Relaxed structures from a DFT study of Cu on Si's site at the Si core of the basal 30° Shockley partial in SiC (P63mc)

They can include metastable forms and reference structures, such as a clean host or a free molecule. Learned potentials proposed many of the starting structures, and made any amorphous part.

The defect in the dipole's cell (C448CuSi447, charge +1), relaxed in r2SCAN:
896
Lattice="19.1785 -20.1684 -0.681 18.2296 20.1684 0.7312 0 0 12.3107" pbc="T T T"
C 20.71 -0.316 0.049
C 15.402 -0.33 0.1
C 25.924 -0.348 0.098
Si 11.87 0.265 0.053
Si 17.152 0.311 0.051
C 17.27 -17.956 0.167
Si 20.835 -17.334 0.179
C 20.887 -15.444 0.237
Si 19.115 -14.809 0.246
Si 19.105 -4.731 0.24
C 19.053 -2.836 0.175
C 24.424 -2.83 0.217
Si 15.494 -2.219 0.203
Si 20.817 -2.205 0.158
C 15.554 -15.43 0.269
C 19.141 -12.914 0.283
C 24.502 -12.93 0.309
Si 15.588 -12.283 0.319
Si 20.926 -12.292 0.285
C 15.594 -10.4 0.323
C 20.932 -10.401 0.301
Si 17.371 -9.77 0.301
Si 22.714 -9.769 0.323
C 17.363 -7.878 0.288
C 22.705 -7.868 0.321
Si 15.584 -7.258 0.302
Si 20.918 -7.249 0.289
C 15.564 -5.374 0.278
C 20.896 -5.358 0.254
Si 13.783 -4.754 0.316
Si 24.464 -4.715 0.291
C 13.745 -2.862 0.282
Si 10.25 -2.318 0.339
Si 26.209 -2.161 0.251
C 13.808 -12.896 0.362
C 10.259 -10.385 0.432
C 26.288 -10.41 0.381
Si 12.038 -9.768 0.377
Si 28.071 -9.776 0.444
C 12.034 -7.889 0.359
Si 10.253 -7.283 0.42
Si 26.282 -7.226 0.391
C 10.249 -5.412 0.424
C 26.274 -5.316 0.364
C 28.066 -7.862 0.466
Si 8.478 -4.784 0.496
Si 29.883 -4.699 0.513
C 8.486 -2.906 0.534
C 31.663 -5.346 0.572
C 29.916 -2.793 0.553
Si 4.995 -2.222 0.643
Si 31.729 -2.184 0.642
Si 8.666 0.247 0.59
C 3.215 -2.844 0.654
C 5.07 -0.328 0.741
C 31.828 -0.284 0.767
Si 3.322 0.311 0.765
Si 35.415 0.323 0.803
Si 30.072 0.39 0.759
C 3.423 2.201 0.862
Si 7.05 2.785 0.932
Si 33.746 2.851 0.932
C 8.848 2.113 0.988
C 30.215 2.269 0.993
C 7.091 4.682 0.991
Si 5.304 5.334 0.957
Si 7.113 7.854 1.036
Si 28.497 3.003 1.127
Si 10.7 5.293 1.121
Si 32.024 5.387 1.058
C 10.692 7.209 1.121
C 28.501 4.857 1.189
C 26.71 7.308 1.246
Si 12.474 7.85 1.204
Si 28.49 7.913 1.181
C 12.464 9.752 1.21
Si 24.926 10.403 1.234
C 24.928 12.283 1.226
Si 12.468 12.922 1.233
C 12.501 4.682 1.261
C 23.181 4.757 1.347
Si 16.08 5.349 1.336
Si 26.715 5.435 1.257
C 16.054 7.246 1.287
C 21.384 7.267 1.321
Si 17.829 7.877 1.31
Si 23.152 7.903 1.296
C 17.818 9.766 1.293
C 23.149 9.78 1.273
Si 14.248 10.389 1.257
Si 19.596 10.4 1.295
C 14.249 12.292 1.271
C 19.601 12.294 1.297
Si 17.825 12.916 1.301
Si 23.157 12.91 1.271
C 17.847 14.806 1.326
C 23.171 14.793 1.298
Si 16.076 15.439 1.318
Si 21.407 15.432 1.329
C 14.345 2.189 1.434
C 24.99 2.255 1.359
Si 12.527 2.785 1.36
Si 17.921 2.837 1.447
Si 23.221 2.872 1.407
C 17.869 4.726 1.373
Si 21.403 5.377 1.362
C 16.122 17.335 1.37
Si 17.916 17.964 1.395
Si 25.038 0.357 1.52
C 19.711 2.215 1.458
C 17.994 19.859 1.472
C 18.066 -0.323 1.6
C 23.324 -0.304 1.605
Si 14.457 0.298 1.613
Si 19.811 0.32 1.572
C 19.929 -17.96 1.702
Si 18.168 -17.328 1.716
C 16.397 -2.846 1.743
C 21.727 -2.829 1.72
Si 18.152 -2.212 1.703
Si 23.496 -2.195 1.718
C 12.667 -0.352 1.701
C 18.216 -15.439 1.778
Si 16.45 -14.801 1.809
Si 21.794 -14.817 1.786
C 16.472 -12.911 1.847
C 21.819 -12.918 1.822
Si 18.254 -12.289 1.828
Si 23.607 -12.299 1.846
C 18.26 -10.401 1.838
Si 20.04 -9.77 1.838
C 14.696 -7.878 1.85
C 20.031 -7.873 1.83
Si 18.248 -7.253 1.821
C 18.227 -5.365 1.79
C 23.578 -5.347 1.833
Si 16.442 -4.739 1.8
Si 21.779 -4.725 1.789
C 27.187 -2.749 1.843
Si 12.83 -2.234 1.813
Si 12.928 -12.265 1.915
C 12.93 -10.392 1.907
C 23.609 -10.401 1.868
Si 14.705 -9.766 1.866
Si 25.393 -9.769 1.911
C 25.386 -7.857 1.92
Si 12.914 -7.263 1.886
Si 23.595 -7.241 1.866
C 12.895 -5.377 1.871
Si 11.114 -4.756 1.946
Si 27.18 -4.676 1.909
Si 9.364 -9.77 1.98
C 9.362 -7.896 1.965
Si 7.588 -7.274 2.025
Si 28.963 -7.232 2.019
C 7.596 -5.399 2.046
C 28.969 -5.323 2.028
C 11.068 -2.831 1.953
Si 5.836 -4.749 2.102
Si 32.574 -4.72 2.13
Si 7.664 -2.259 2.115
Si 29.012 -2.164 2.077
C 5.874 -2.856 2.158
C 32.617 -2.819 2.181
Si 2.343 -2.209 2.202
Si 34.421 -2.2 2.231
C 7.826 -0.368 2.193
C 2.413 -0.314 2.28
C 29.172 -0.263 2.298
C 34.5 -0.303 2.323
Si 0.661 0.319 2.295
Si 6.024 0.286 2.271
Si 32.743 0.338 2.332
Si 27.54 0.563 2.345
C 6.125 2.173 2.438
Si 4.344 2.818 2.419
C 32.847 2.224 2.464
Si 31.107 2.879 2.525
C 4.395 4.711 2.479
Si 9.782 2.725 2.619
C 9.793 4.643 2.624
C 31.131 4.761 2.605
Si 8.002 5.305 2.555
C 8.009 7.218 2.581
Si 9.794 7.844 2.649
C 27.606 2.36 2.694
Si 29.38 5.438 2.701
C 29.381 7.308 2.717
C 9.787 9.751 2.674
Si 11.569 10.389 2.738
Si 25.84 2.936 2.848
C 25.827 4.799 2.82
Si 13.398 5.327 2.803
C 13.377 7.23 2.76
C 24.044 7.286 2.834
Si 15.155 7.866 2.812
Si 25.817 7.91 2.789
C 15.143 9.76 2.804
C 20.485 9.772 2.834
C 25.815 9.781 2.767
Si 16.924 10.395 2.828
Si 22.261 10.405 2.815
C 11.567 12.299 2.759
C 16.928 12.293 2.836
C 22.266 12.292 2.813
Si 15.149 12.916 2.819
Si 20.493 12.916 2.837
C 15.17 14.811 2.842
C 11.61 2.135 2.901
C 15.195 4.713 2.876
C 20.53 4.737 2.914
Si 18.747 5.362 2.904
Si 24.052 5.405 2.865
C 18.723 7.256 2.858
Si 20.493 7.887 2.856
C 20.512 14.802 2.863
Si 18.745 15.436 2.874
C 18.788 17.331 2.926
C 17.043 2.206 2.996
C 22.361 2.23 2.973
Si 15.242 2.823 2.963
Si 20.578 2.849 2.983
C 15.41 -0.334 3.146
C 20.706 -0.314 3.142
C 26.057 -0.25 3.102
Si 17.155 0.31 3.111
Si 22.445 0.337 3.109
C 17.267 -17.956 3.244
Si 20.816 -2.204 3.239
Si 20.837 -17.334 3.254
C 15.555 -15.432 3.347
C 20.888 -15.444 3.314
Si 19.116 -14.808 3.323
C 20.896 -5.356 3.335
Si 19.104 -4.731 3.32
C 13.745 -2.866 3.339
C 19.053 -2.835 3.257
C 24.445 -2.796 3.29
Si 15.494 -2.222 3.269
Si 26.228 -2.146 3.313
Si 11.795 0.254 3.301
C 13.809 -12.899 3.44
C 19.142 -12.914 3.36
C 24.5 -12.927 3.386
Si 15.589 -12.283 3.395
Si 20.927 -12.292 3.363
C 15.593 -10.401 3.398
C 20.932 -10.4 3.379
Si 17.371 -9.77 3.378
Si 22.714 -9.769 3.401
C 12.033 -7.89 3.436
C 17.363 -7.878 3.365
C 22.705 -7.868 3.401
Si 15.583 -7.259 3.38
Si 20.918 -7.248 3.368
C 15.564 -5.375 3.353
C 26.277 -5.313 3.441
Si 13.784 -4.756 3.389
Si 24.474 -4.703 3.367
C 10.256 -10.387 3.512
C 26.288 -10.409 3.459
Si 12.037 -9.77 3.453
Si 28.071 -9.775 3.522
C 28.066 -7.86 3.543
Si 10.252 -7.284 3.489
Si 26.282 -7.226 3.468
C 10.248 -5.414 3.494
C 31.664 -5.345 3.649
Si 8.475 -4.789 3.585
Si 29.885 -4.703 3.591
C 8.474 -2.916 3.645
C 29.917 -2.791 3.631
Si 10.23 -2.316 3.6
C 3.216 -2.844 3.725
Si 4.997 -2.222 3.712
Si 31.735 -2.19 3.722
C 5.08 -0.328 3.784
Si 3.327 0.311 3.821
Si 8.595 0.261 3.839
C 31.83 -0.29 3.854
Si 35.41 0.323 3.879
Si 30.097 0.38 3.873
C 3.426 2.2 3.936
Si 7.036 2.8 4.017
Si 33.744 2.85 4.008
Si 5.301 5.339 4.035
C 8.813 2.137 4.084
C 30.208 2.25 4.069
C 7.083 4.692 4.07
Si 32.025 5.383 4.135
Si 7.112 7.854 4.114
C 10.22 -0.506 4.162
Si 28.493 2.937 4.206
Si 10.702 5.294 4.195
C 10.692 7.209 4.197
C 12.506 4.687 4.333
C 28.481 4.796 4.251
Si 26.709 5.421 4.336
C 26.711 7.295 4.323
Si 12.474 7.85 4.281
Si 28.488 7.912 4.261
C 12.465 9.752 4.288
Si 14.248 10.389 4.334
Si 24.926 10.403 4.312
C 14.249 12.293 4.349
C 24.928 12.283 4.303
Si 12.469 12.922 4.31
Si 23.157 12.911 4.346
C 25.005 2.271 4.435
Si 12.54 2.795 4.431
C 23.186 4.757 4.424
Si 16.078 5.348 4.414
Si 21.405 5.377 4.439
C 16.054 7.245 4.365
C 21.386 7.266 4.399
Si 17.828 7.877 4.388
Si 23.154 7.9 4.374
C 17.817 9.766 4.371
C 23.15 9.778 4.351
Si 19.595 10.4 4.373
C 19.6 12.294 4.375
Si 17.824 12.916 4.379
C 17.847 14.806 4.404
C 23.172 14.793 4.371
Si 16.075 15.439 4.395
Si 21.407 15.432 4.404
C 16.121 17.336 4.446
C 14.361 2.191 4.506
C 19.711 2.215 4.538
Si 17.918 2.836 4.527
Si 23.22 2.875 4.486
C 17.868 4.725 4.451
Si 17.915 17.964 4.473
Si 25.112 0.395 4.579
C 17.99 19.859 4.55
C 18.049 -0.32 4.683
C 23.393 -0.294 4.667
Si 14.541 0.297 4.676
Si 19.803 0.32 4.655
C 19.933 -17.961 4.778
Si 18.17 -17.328 4.792
C 16.387 -2.842 4.822
C 21.741 -2.821 4.795
Si 18.146 -2.21 4.782
Si 23.513 -2.188 4.797
C 12.851 -0.366 4.759
C 18.218 -15.439 4.855
Si 16.452 -14.801 4.885
Si 21.791 -14.813 4.865
C 16.473 -12.909 4.924
C 21.818 -12.916 4.9
Si 18.255 -12.288 4.905
Si 23.607 -12.299 4.924
C 18.26 -10.401 4.916
C 23.61 -10.401 4.946
Si 14.707 -9.775 4.944
Si 20.039 -9.769 4.916
C 14.705 -7.893 4.927
C 20.03 -7.873 4.908
Si 18.246 -7.253 4.899
Si 23.597 -7.238 4.942
C 12.928 -5.417 4.949
C 18.223 -5.364 4.869
C 23.583 -5.338 4.907
Si 16.437 -4.737 4.879
Si 21.784 -4.721 4.866
C 27.189 -2.739 4.919
Si 12.875 -2.26 4.887
Si 12.925 -12.273 4.989
C 12.927 -10.397 4.984
Si 25.393 -9.769 4.989
C 9.364 -7.888 5.043
C 25.387 -7.856 4.997
Si 12.93 -7.284 4.964
Si 11.154 -4.836 5.021
Si 27.182 -4.677 4.984
C 11.169 -3.007 5.023
Si 9.365 -9.766 5.058
Si 7.587 -7.275 5.104
Si 28.964 -7.233 5.097
C 7.588 -5.404 5.125
C 28.97 -5.321 5.106
Si 5.827 -4.755 5.18
Si 32.575 -4.723 5.209
C 5.841 -2.869 5.237
Si 7.601 -2.251 5.197
Si 29.016 -2.181 5.165
C 32.62 -2.822 5.259
Si 2.351 -2.209 5.279
Si 34.424 -2.201 5.309
C 7.614 -0.358 5.293
C 2.433 -0.314 5.354
C 29.16 -0.271 5.379
C 34.504 -0.305 5.4
Si 0.672 0.318 5.369
Si 5.927 0.302 5.361
Si 32.752 0.336 5.413
C 6.1 2.187 5.518
C 32.845 2.222 5.539
Si 4.333 2.829 5.499
Si 31.106 2.876 5.609
C 4.388 4.718 5.557
Si 8.004 5.306 5.632
Si 9.801 2.738 5.687
C 9.799 4.65 5.7
C 31.127 4.754 5.679
C 8.009 7.218 5.658
Si 9.794 7.844 5.726
Si 27.615 0.534 5.79
C 27.604 2.329 5.795
Si 29.37 5.409 5.773
C 13.376 7.228 5.838
C 29.375 7.285 5.787
C 9.788 9.751 5.751
C 25.817 9.779 5.843
Si 11.569 10.389 5.816
C 11.567 12.299 5.836
C 10.245 -0.515 5.902
Si 25.833 2.932 5.948
C 25.83 4.791 5.903
Si 13.396 5.324 5.884
Si 24.053 5.402 5.947
C 18.724 7.255 5.935
C 24.046 7.282 5.913
Si 15.155 7.865 5.89
Si 20.495 7.886 5.934
Si 25.819 7.906 5.868
C 15.143 9.759 5.881
C 20.486 9.771 5.912
Si 16.924 10.394 5.905
Si 22.262 10.404 5.893
C 16.928 12.292 5.913
C 22.267 12.293 5.89
Si 15.149 12.915 5.897
Si 20.494 12.916 5.914
C 15.171 14.81 5.92
C 20.514 14.803 5.94
C 11.64 2.153 5.961
Si 15.239 2.823 6.043
C 15.193 4.712 5.956
C 20.534 4.735 5.992
Si 18.749 5.361 5.982
Si 18.746 15.437 5.951
C 18.792 17.332 6.002
C 17.041 2.206 6.078
C 22.373 2.23 6.05
Si 20.583 2.848 6.061
C 20.73 -0.311 6.209
C 26.065 -0.267 6.209
Si 11.87 0.265 6.208
Si 17.151 0.312 6.21
Si 22.479 0.339 6.182
C 17.27 -17.956 6.318
Si 20.835 -17.333 6.334
C 19.059 -2.833 6.331
Si 20.824 -2.201 6.315
C 15.401 -0.33 6.257
C 15.555 -15.43 6.421
C 20.887 -15.444 6.392
Si 19.116 -14.808 6.401
C 19.142 -12.914 6.438
Si 20.927 -12.292 6.441
C 17.362 -7.878 6.444
Si 20.918 -7.247 6.445
C 15.563 -5.374 6.434
C 20.898 -5.354 6.41
Si 19.106 -4.729 6.396
Si 24.475 -4.705 6.446
C 13.745 -2.862 6.438
C 24.449 -2.797 6.371
Si 15.494 -2.219 6.359
Si 26.233 -2.17 6.409
C 13.809 -12.899 6.514
C 24.502 -12.931 6.464
Si 15.589 -12.283 6.473
C 15.593 -10.401 6.479
C 20.932 -10.4 6.457
C 26.288 -10.409 6.536
Si 12.037 -9.771 6.532
Si 17.37 -9.77 6.456
Si 22.714 -9.768 6.478
C 12.033 -7.891 6.514
C 22.706 -7.865 6.476
Si 15.583 -7.259 6.457
Si 26.283 -7.225 6.545
C 26.279 -5.31 6.518
Si 13.783 -4.754 6.472
Si 10.25 -2.317 6.494
C 10.256 -10.39 6.585
Si 28.071 -9.776 6.599
C 28.066 -7.861 6.62
Si 10.252 -7.283 6.575
C 10.249 -5.412 6.579
C 31.665 -5.348 6.728
Si 8.478 -4.783 6.651
Si 29.886 -4.707 6.673
C 8.486 -2.906 6.689
C 29.921 -2.795 6.712
Si 8.666 0.247 6.745
C 3.215 -2.844 6.809
Si 4.995 -2.222 6.798
Si 31.741 -2.196 6.802
C 5.07 -0.328 6.896
C 31.842 -0.295 6.932
Si 3.322 0.311 6.919
Si 35.42 0.323 6.952
Si 30.121 0.378 6.992
C 3.424 2.201 7.016
C 8.848 2.113 7.143
Si 7.05 2.785 7.088
Si 33.747 2.852 7.084
C 7.091 4.682 7.146
Si 5.304 5.334 7.112
C 30.214 2.249 7.154
Si 32.025 5.384 7.211
Si 7.113 7.854 7.192
Si 28.498 2.926 7.336
C 28.48 4.786 7.332
Si 10.7 5.293 7.276
C 10.692 7.209 7.276
Si 28.488 7.909 7.333
C 12.5 4.682 7.417
Si 26.71 5.416 7.423
C 16.055 7.246 7.442
C 26.711 7.291 7.402
Si 12.474 7.85 7.359
C 12.465 9.752 7.365
C 17.818 9.766 7.448
C 23.15 9.776 7.428
Si 14.248 10.389 7.412
Si 24.926 10.401 7.389
C 14.25 12.292 7.427
C 24.927 12.281 7.381
Si 12.469 12.92 7.389
Si 23.157 12.91 7.426
C 25.014 2.262 7.527
Si 12.527 2.785 7.515
C 17.871 4.725 7.528
C 23.189 4.753 7.504
Si 16.08 5.349 7.491
Si 21.407 5.374 7.519
C 21.387 7.265 7.476
Si 17.829 7.876 7.465
Si 23.156 7.898 7.454
Si 19.596 10.4 7.45
C 19.601 12.293 7.453
Si 17.825 12.915 7.457
C 17.848 14.806 7.481
C 23.171 14.792 7.453
Si 16.077 15.438 7.473
Si 21.407 15.431 7.485
C 16.124 17.335 7.522
Si 17.918 17.963 7.549
C 14.344 2.189 7.589
C 19.716 2.215 7.614
Si 17.923 2.837 7.603
Si 23.227 2.87 7.572
C 17.997 19.859 7.622
C 23.401 -0.295 7.749
Si 19.82 0.321 7.727
Si 25.13 0.386 7.712
C 18.072 -0.321 7.754
Si 14.455 0.298 7.768
C 19.929 -17.96 7.856
Si 18.169 -17.328 7.87
C 18.216 -15.439 7.932
Si 21.794 -14.817 7.942
C 18.227 -5.364 7.945
Si 21.784 -4.721 7.944
C 16.399 -2.845 7.898
C 21.742 -2.821 7.873
Si 18.155 -2.21 7.858
Si 23.515 -2.188 7.882
C 12.666 -0.352 7.857
Si 16.45 -14.801 7.963
C 16.472 -12.91 8.002
C 21.819 -12.919 7.977
Si 18.254 -12.289 7.983
Si 23.607 -12.299 8.001
C 18.261 -10.401 7.993
C 23.61 -10.401 8.022
Si 14.704 -9.768 8.021
Si 20.04 -9.769 7.993
C 14.695 -7.878 8.005
C 20.031 -7.873 7.984
Si 12.913 -7.263 8.041
Si 18.248 -7.252 7.976
Si 23.597 -7.239 8.019
C 12.895 -5.378 8.027
C 23.583 -5.339 7.984
Si 16.442 -4.738 7.955
C 27.192 -2.743 8.004
Si 12.83 -2.233 7.968
Si 12.927 -12.268 8.064
C 12.928 -10.394 8.061
Si 9.364 -9.771 8.134
Si 25.393 -9.769 8.066
C 9.362 -7.897 8.12
C 25.387 -7.856 8.074
Si 11.113 -4.756 8.102
Si 27.184 -4.68 8.067
C 11.068 -2.831 8.108
Si 7.588 -7.274 8.18
Si 28.964 -7.236 8.175
C 7.596 -5.4 8.2
C 28.97 -5.328 8.183
Si 5.836 -4.749 8.257
Si 32.577 -4.726 8.288
C 5.874 -2.856 8.313
C 32.625 -2.825 8.337
Si 7.664 -2.259 8.27
Si 29.024 -2.179 8.252
C 7.825 -0.368 8.348
Si 2.344 -2.209 8.357
Si 34.428 -2.202 8.386
C 2.414 -0.314 8.434
Si 0.662 0.318 8.449
Si 6.024 0.286 8.426
C 29.175 -0.273 8.462
C 34.523 -0.305 8.472
Si 32.777 0.338 8.489
C 6.124 2.173 8.593
C 32.854 2.225 8.614
Si 4.343 2.817 8.574
C 4.394 4.71 8.634
Si 31.115 2.882 8.697
Si 8.002 5.305 8.71
C 8.009 7.217 8.736
Si 9.782 2.725 8.775
C 9.793 4.643 8.779
C 31.132 4.762 8.752
Si 29.376 5.426 8.849
Si 9.794 7.844 8.804
C 9.787 9.751 8.829
C 27.619 2.321 8.912
C 13.377 7.23 8.915
C 29.379 7.299 8.856
Si 25.819 7.907 8.946
C 25.816 9.778 8.92
Si 11.569 10.388 8.894
C 11.568 12.298 8.914
Si 25.849 2.918 9.049
C 15.195 4.713 9.031
C 25.834 4.785 8.986
Si 13.398 5.327 8.958
Si 24.057 5.398 9.029
C 18.724 7.255 9.013
C 24.046 7.281 8.992
Si 15.155 7.865 8.967
Si 20.495 7.886 9.011
C 15.144 9.759 8.959
C 20.486 9.771 8.989
Si 16.925 10.394 8.983
Si 22.261 10.404 8.97
C 16.929 12.292 8.991
C 22.266 12.292 8.967
Si 15.151 12.914 8.975
Si 20.493 12.916 8.992
C 15.173 14.808 8.997
C 20.513 14.802 9.018
Si 18.745 15.436 9.03
C 11.609 2.135 9.057
C 17.043 2.205 9.149
C 22.371 2.228 9.13
Si 15.243 2.823 9.117
Si 20.584 2.847 9.139
C 20.533 4.735 9.069
Si 18.749 5.361 9.059
C 18.788 17.331 9.081
Si 27.693 0.517 9.172
C 15.41 -0.334 9.3
C 20.726 -0.312 9.286
C 26.063 -0.272 9.302
Si 17.156 0.31 9.264
Si 22.476 0.335 9.265
C 17.271 -17.956 9.398
Si 20.836 -17.334 9.41
C 19.057 -2.833 9.41
Si 15.495 -2.222 9.424
Si 20.822 -2.202 9.394
C 15.555 -15.43 9.5
C 20.888 -15.444 9.469
Si 19.115 -14.809 9.478
C 19.141 -12.914 9.516
C 24.5 -12.928 9.542
Si 15.588 -12.283 9.55
Si 20.926 -12.292 9.518
C 20.932 -10.401 9.534
Si 17.371 -9.77 9.533
C 17.363 -7.878 9.519
Si 15.584 -7.259 9.534
Si 20.918 -7.248 9.522
C 15.565 -5.374 9.508
C 20.897 -5.356 9.487
Si 13.784 -4.756 9.544
Si 19.106 -4.73 9.474
Si 24.474 -4.707 9.526
C 13.745 -2.866 9.494
C 24.446 -2.801 9.451
Si 26.231 -2.168 9.499
Si 11.795 0.254 9.457
C 13.808 -12.896 9.592
C 15.594 -10.4 9.553
C 26.288 -10.41 9.614
Si 12.038 -9.77 9.608
Si 22.714 -9.77 9.555
C 12.034 -7.89 9.591
C 22.705 -7.869 9.552
Si 10.253 -7.284 9.643
Si 26.283 -7.226 9.624
C 10.248 -5.414 9.649
C 26.278 -5.315 9.596
C 10.258 -10.387 9.663
Si 28.071 -9.776 9.677
C 28.066 -7.862 9.698
Si 8.475 -4.789 9.74
Si 29.889 -4.71 9.748
C 31.668 -5.352 9.805
C 8.474 -2.916 9.8
C 29.927 -2.815 9.783
Si 10.23 -2.316 9.755
C 3.216 -2.844 9.881
Si 4.997 -2.222 9.868
Si 31.742 -2.193 9.877
C 5.079 -0.328 9.94
C 31.888 -0.295 9.994
Si 3.326 0.311 9.977
Si 8.594 0.261 9.995
Si 35.418 0.323 10.036
Si 30.171 0.372 10.064
C 3.426 2.2 10.091
C 8.813 2.137 10.239
C 30.228 2.261 10.228
Si 7.036 2.8 10.173
Si 33.748 2.852 10.165
C 7.083 4.692 10.225
Si 5.3 5.339 10.191
C 10.22 -0.506 10.318
Si 32.024 5.387 10.29
Si 7.112 7.854 10.269
Si 28.503 2.969 10.437
C 28.498 4.832 10.395
Si 10.702 5.294 10.351
C 10.692 7.209 10.352
Si 12.474 7.849 10.437
Si 28.489 7.912 10.41
C 12.465 9.751 10.443
C 12.506 4.687 10.488
Si 26.716 5.425 10.502
C 16.054 7.245 10.52
C 26.711 7.301 10.479
Si 17.829 7.876 10.543
Si 23.154 7.901 10.53
C 17.817 9.766 10.526
C 23.149 9.779 10.504
Si 14.248 10.388 10.49
Si 19.596 10.4 10.528
Si 24.926 10.403 10.466
C 14.251 12.29 10.504
C 19.601 12.293 10.53
C 24.928 12.283 10.457
Si 12.471 12.919 10.467
Si 17.825 12.915 10.535
Si 23.157 12.911 10.501
C 23.172 14.793 10.526
C 25.009 2.252 10.613
Si 12.54 2.795 10.587
C 17.868 4.724 10.606
C 23.186 4.752 10.583
Si 16.078 5.348 10.569
Si 21.407 5.374 10.596
C 21.386 7.265 10.554
C 17.847 14.806 10.559
Si 16.076 15.438 10.552
Si 21.407 15.432 10.56
C 16.123 17.335 10.603
Si 17.917 17.963 10.629
C 14.362 2.191 10.661
C 19.71 2.214 10.69
Si 17.919 2.835 10.68
Si 23.233 2.865 10.652
C 17.995 19.859 10.706
C 18.051 -0.321 10.832
C 23.382 -0.3 10.826
Si 14.541 0.297 10.83
Si 19.806 0.319 10.802
Si 25.132 0.363 10.826
C 19.932 -17.961 10.935
Si 18.17 -17.329 10.949
C 21.735 -2.826 10.949
Si 18.147 -2.21 10.935
C 12.851 -0.366 10.914
C 18.216 -15.439 11.011
Si 16.45 -14.801 11.042
Si 21.79 -14.813 11.02
C 18.224 -5.364 11.022
Si 16.437 -4.737 11.033
Si 21.783 -4.724 11.021
C 16.387 -2.842 10.976
Si 12.876 -2.26 11.042
Si 23.508 -2.192 10.962
C 16.471 -12.909 11.08
C 21.817 -12.916 11.055
Si 12.927 -12.265 11.144
Si 18.253 -12.288 11.061
Si 23.606 -12.299 11.079
C 12.93 -10.391 11.139
C 18.26 -10.401 11.071
C 23.609 -10.402 11.101
Si 14.709 -9.772 11.099
Si 20.039 -9.77 11.071
Si 25.393 -9.769 11.144
C 14.707 -7.89 11.082
C 20.03 -7.873 11.061
Si 12.931 -7.283 11.119
Si 18.247 -7.253 11.054
Si 23.596 -7.243 11.095
C 12.929 -5.417 11.104
C 23.579 -5.349 11.059
Si 27.182 -4.676 11.145
C 27.188 -2.753 11.081
Si 9.366 -9.767 11.212
C 9.365 -7.888 11.198
C 25.387 -7.858 11.152
Si 11.154 -4.836 11.176
C 11.169 -3.007 11.178
Si 7.587 -7.276 11.259
Si 28.964 -7.233 11.254
C 7.588 -5.404 11.281
C 28.969 -5.327 11.261
Si 5.827 -4.755 11.336
Si 29.017 -2.15 11.304
Si 32.575 -4.723 11.366
C 5.841 -2.869 11.392
C 32.62 -2.823 11.417
Si 7.601 -2.251 11.352
Si 2.351 -2.209 11.435
C 7.614 -0.358 11.448
C 29.216 -0.298 11.448
Si 34.423 -2.201 11.466
C 2.433 -0.314 11.511
Si 0.671 0.317 11.528
Si 5.927 0.302 11.517
C 34.514 -0.305 11.559
Si 32.764 0.337 11.573
C 6.1 2.187 11.674
C 32.854 2.225 11.696
Si 4.333 2.829 11.655
C 4.388 4.718 11.712
Si 9.801 2.738 11.842
Si 31.113 2.884 11.77
C 31.132 4.766 11.834
Si 8.004 5.306 11.787
C 8.009 7.218 11.814
C 9.799 4.65 11.856
Si 29.377 5.437 11.928
C 29.38 7.308 11.939
Si 9.794 7.843 11.882
C 9.788 9.75 11.907
C 27.632 2.492 11.964
Si 13.396 5.324 12.039
C 13.376 7.227 11.994
Si 15.155 7.864 12.045
Si 25.817 7.912 12.022
C 15.143 9.758 12.037
C 25.816 9.784 11.998
Si 11.569 10.388 11.972
Si 22.262 10.406 12.048
C 11.568 12.297 11.992
C 22.267 12.294 12.045
C 10.245 -0.515 12.057
C 11.64 2.153 12.116
Si 25.878 2.936 12.106
C 15.193 4.712 12.112
C 20.531 4.736 12.146
C 25.816 4.814 12.06
Si 18.748 5.361 12.136
Si 24.052 5.41 12.102
C 18.723 7.256 12.09
C 24.04 7.292 12.069
Si 20.494 7.887 12.088
C 20.486 9.772 12.067
Si 16.924 10.394 12.061
C 16.929 12.292 12.069
Si 15.15 12.915 12.052
Si 20.494 12.917 12.069
C 15.172 14.809 12.076
C 20.514 14.803 12.095
Si 18.746 15.437 12.107
Cu 27.597 0.562 12.199
C 17.041 2.205 12.232
C 22.36 2.226 12.204
Si 15.239 2.822 12.198
Si 20.579 2.848 12.214
C 18.792 17.332 12.159
Si 22.454 0.332 12.334
